Relaxed point defects in In2GeSe2 (P-3m1)

Each is one defect in a periodic cell, named by the atoms that it adds and removes. Nearby atoms may have rearranged, and its site needn't be the most stable one. Unless it was free, the lattice is the bulk crystal's, which may come from another functional.

One Se vacancy (Ge14In28Se27), relaxed in r2SCAN+rVV10:
69
Lattice="8.0389 6.9619 0 -10.0487 3.481 0 -14.0682 3.481 20.1523" pbc="T T T"
Ge -4.017 2.32 0.429
Ge 0 2.321 0.401
Ge -6.03 5.803 0.43
Ge -2.009 5.8 0.433
Ge 2.009 5.801 0.432
Ge 6.031 5.802 0.431
Ge 0 9.285 0.432
In -10.048 5.803 3.014
In -4.013 2.314 3.052
In -6.03 5.801 3.055
In -2.008 5.803 3.057
In 2.002 5.802 3.055
In -4.02 9.285 3.056
In 0.004 9.292 3.054
Se -10.048 3.501 4.303
Se -6.019 3.481 4.309
Se -1.993 3.472 4.303
Se -8.055 6.953 4.304
Se -4.02 6.963 4.313
Se -0.002 6.972 4.312
Se 4.014 6.957 4.311
Se -8.067 2.425 7.436
Se -1.995 5.694 7.433
Se -13.961 5.771 7.439
Se -6.135 5.838 7.432
Se -8.119 9.202 7.437
Se -3.937 9.35 7.432
In -10.034 3.829 8.626
In -11.759 6.773 8.626
In -8.362 6.792 8.621
In -4.024 6.96 8.635
In -5.961 3.497 8.655
In -0.05 7.011 8.654
In -6.051 10.373 8.656
In -10.047 3.542 11.439
In -12.006 6.934 11.438
In -8.089 6.935 11.432
In -16.069 6.96 11.441
In -4.021 6.963 11.416
In -6.038 10.437 11.441
In -10.05 10.453 11.44
Se -12.08 4.629 12.742
Se -8.015 4.633 12.743
Se -14.031 8.118 12.667
Se -10.048 8.149 12.743
Se -6.052 8.094 12.669
Se -2.024 8.157 12.665
Se -8.04 11.605 12.715
Se -20.092 6.959 15.877
Se -16.074 6.963 15.876
Se -12.057 6.962 15.879
Se -8.039 6.961 15.883
Se -14.068 10.447 15.869
Se -10.055 10.442 15.875
Se -6.03 10.437 15.876
In -16.08 4.639 17.126
In -12.056 4.638 17.127
In -18.085 8.12 17.137
In -14.066 8.128 17.129
In -10.049 8.124 17.137
In -6.027 8.119 17.138
In -12.061 11.602 17.138
Ge -16.08 4.638 19.747
Ge -22.103 8.121 19.748
Ge -14.068 8.129 19.75
Ge -18.087 8.122 19.76
Ge -10.048 8.124 19.76
Ge -16.076 11.602 19.761
Ge -12.059 11.603 19.761
